Tetragonal Nb4CuGa from first principles

Nb4CuGa was modelled from Ta4CuGa (I422; itself a constructed crystal) by replacing Ta by Nb.

Structure relaxed by r2SCAN in our DFT code. Relaxed separately: the hybrid HSE06 (our DFT code), PBEsol (our DFT code) and the machine-learned potential MACE-MPA-0.

Computing times, on virtual CPUs of a shared AMD EPYC server
Method | k-points | One run
r2SCAN (our DFT code) | 9×9×9 | 86 s on 1 CPU
PBEsol (our DFT code) | 9×9×9 | 47 s on 1 CPU
r2SCAN-L (VASP) | 9×9×9 | not given
MS2 (VASP) | 9×9×9 | not given
HSE06 (our DFT code) | 7×7×7 | 56 s on 4 CPUs
MACE-MPA-0 | n/a | under 1 s on 1 CPU
One run is the wall time to compute the 6-atom cell from scratch, at fixed geometry with those k-points, plus any analysis of its bands, orbitals and charges, which differs between methods.

HSE06 tends to make a metal's bands too wide and its moments too large, so a GGA is often nearer to measurement. The density of states is a broadened average over interpolated bands, and can be 20% or more from the value at the Fermi level itself.

Property | Method and value
Formation energy (eV/atom) | r2SCAN gives −0.136, HSE06 gives −0.105, PBEsol gives −0.112, MACE-MPA-0 gives −0.101
Volume per atom (Å³) | r2SCAN gives 16.55, HSE06 gives 16.45, PBEsol gives 16.18, MACE-MPA-0 gives 16.83
Bulk modulus (GPa) | HSE06 gives 186, PBEsol gives 186, MACE-MPA-0 gives 159
Density of states at E_F (states/eV per atom) | r2SCAN gives 0.75, HSE06 gives 0.59, PBEsol gives 0.81
Shear modulus (GPa) | HSE06 gives 99, PBEsol gives 94, MACE-MPA-0 gives 51
Debye temperature from elasticity (K) | HSE06 gives 445, PBEsol gives 433, MACE-MPA-0 gives 325
Highest phonon at Γ (cm⁻¹) | r2SCAN gives 285, HSE06 gives 288, PBEsol gives 289, MACE-MPA-0 gives 226

It has no band gap in r2SCAN, and the states at the Fermi level are mainly Nb d. It has none in HSE06 either.

At 0 K, r2SCAN finds no imaginary vibration at the zone centre.

The crystal is tetragonal (I422). Its primitive cell in POSCAR format:
Nb4CuGa
1.0
-3.1204 3.1204 2.5494
3.1204 -3.1204 2.5494
3.1204 3.1204 -2.5494
Cu Ga Nb
1 1 4
Direct
0 0 0
0.5 0.5 0
0.0959 0.5959 0.1918
0.5959 0.4041 0.5
0.4041 0.9041 0.8082
0.9041 0.0959 0.5